Relaxed point defects in ScHf5N6 (C2/m)

Each is one defect in a periodic cell, named by the atoms that it adds and removes. Nearby atoms may have rearranged, and its site needn't be the most stable one. Unless it was free, the lattice is the bulk crystal's, which may come from another functional.

One N vacancy (Hf30N35Sc6), relaxed in r2SCAN:
71
Lattice="0 9.5829 0 8.2998 -4.7915 -0.0096 3.6732 0 -10.4393" pbc="T T T"
Sc 3.669 0 -10.4
Hf 6.429 1.594 -10.44
Hf 3.673 3.18 -10.432
Hf 9.218 3.206 -10.432
Sc 6.448 4.791 -10.441
Hf 3.673 6.403 -10.432
Hf 9.218 6.377 -10.432
Hf 6.429 7.989 -10.44
N 10.12 4.791 -9.163
N 10.128 -1.589 -9.141
N 7.361 0 -9.137
N 4.608 1.614 -9.149
N 10.128 1.589 -9.141
N 7.358 3.19 -9.129
N 4.601 4.791 -9.15
N 7.358 6.393 -9.129
N 4.608 7.969 -9.149
Hf 11.047 -3.192 -7.859
Hf 11.047 3.192 -7.859
Hf 8.285 -1.588 -7.834
Hf 5.506 0 -7.825
Hf 8.285 1.588 -7.834
Hf 5.505 3.197 -7.821
Hf 2.767 4.791 -7.824
Hf 8.312 4.791 -7.832
Hf 5.505 6.386 -7.821
N 9.199 -3.188 -6.536
N 6.465 -1.606 -6.537
N 9.21 0 -6.526
N 6.465 1.606 -6.537
N 3.681 3.215 -6.53
N 9.199 3.188 -6.536
N 6.451 4.791 -6.526
N 3.681 6.368 -6.53
Hf 7.373 -3.182 -5.231
Sc 7.352 0 -5.229
Hf 4.614 1.62 -5.199
Hf 1.854 3.176 -5.231
Hf 7.373 3.182 -5.231
Sc 4.591 4.791 -5.229
Sc 10.11 4.791 -5.206
Hf 1.854 6.407 -5.231
Hf 4.614 7.963 -5.199
N 8.3 -1.6 -3.916
N 5.545 0 -3.923
N 2.749 1.607 -3.9
N 8.3 1.6 -3.916
N 5.54 3.205 -3.913
N 2.755 4.791 -3.915
N 8.287 4.791 -3.93
N 5.54 6.378 -3.913
N 2.749 7.976 -3.9
Hf 3.689 0 -2.653
Hf 6.436 -1.565 -2.628
Hf 9.212 0 -2.626
Hf 0.933 1.58 -2.609
Hf 6.436 1.565 -2.628
Hf 3.686 3.197 -2.62
Hf 6.451 4.791 -2.605
Hf 3.686 6.386 -2.62
Hf 0.933 8.003 -2.609
N 7.379 -3.194 -1.328
N 4.603 -1.599 -1.308
N 1.842 0 -1.296
N 7.385 0 -1.3
N 4.603 1.599 -1.308
N 1.842 3.202 -1.312
N 7.379 3.194 -1.328
N 4.604 4.791 -1.312
N 1.842 6.381 -1.312
Sc 5.538 0 -0.024
